Relaxed structures: I4/mmm Ba2ZrO4(001) on P4mm BaTiO3(100)

1 cell of Ba2ZrO4(001) on 1 of BaTiO3(100), with [100] along [010]; the film is strained by −3.4% and −4.9% in the plane and +3.3% along its normal. The learned potential PET-MAD placed the film on the substrate, for up to three pairs of terminations. DFT then relaxed up to 6 Å on each side of the interface, with the rest of the substrate held and the rest of the film rigid, and the same atoms of each slab alone.

The strained slab of I4/mmm Ba2ZrO4(001) alone (6 Ba, 12 O and 3 Zr atoms), relaxed in r2SCAN+rVV10:
21
Lattice="3.9762 0 0 0 4.0379 0 0 0 32" pbc="T T F"
O 1.992 1.999 6.952
Ba 0.005 4.028 7.009
O 0.006 1.969 9.077
Zr 1.994 2.005 9.068
O 2 4.017 9.06
Ba 0.006 4.02 11.162
O 1.99 2.005 11.255
O 0.005 4.021 13.832
Ba 1.994 2.001 13.922
O 0.004 2.001 15.998
Zr 0.005 4.02 15.999
O 1.993 4.013 16.002
Ba 1.993 2.001 18.077
O 0.005 4.021 18.168
O 1.992 2.008 20.744
Ba 0.003 4.021 20.839
O 0.001 1.983 22.93
Zr 1.989 2.003 22.931
O 1.982 4.02 22.933
O 1.989 2.006 25.048
Ba 0.006 4.023 24.989
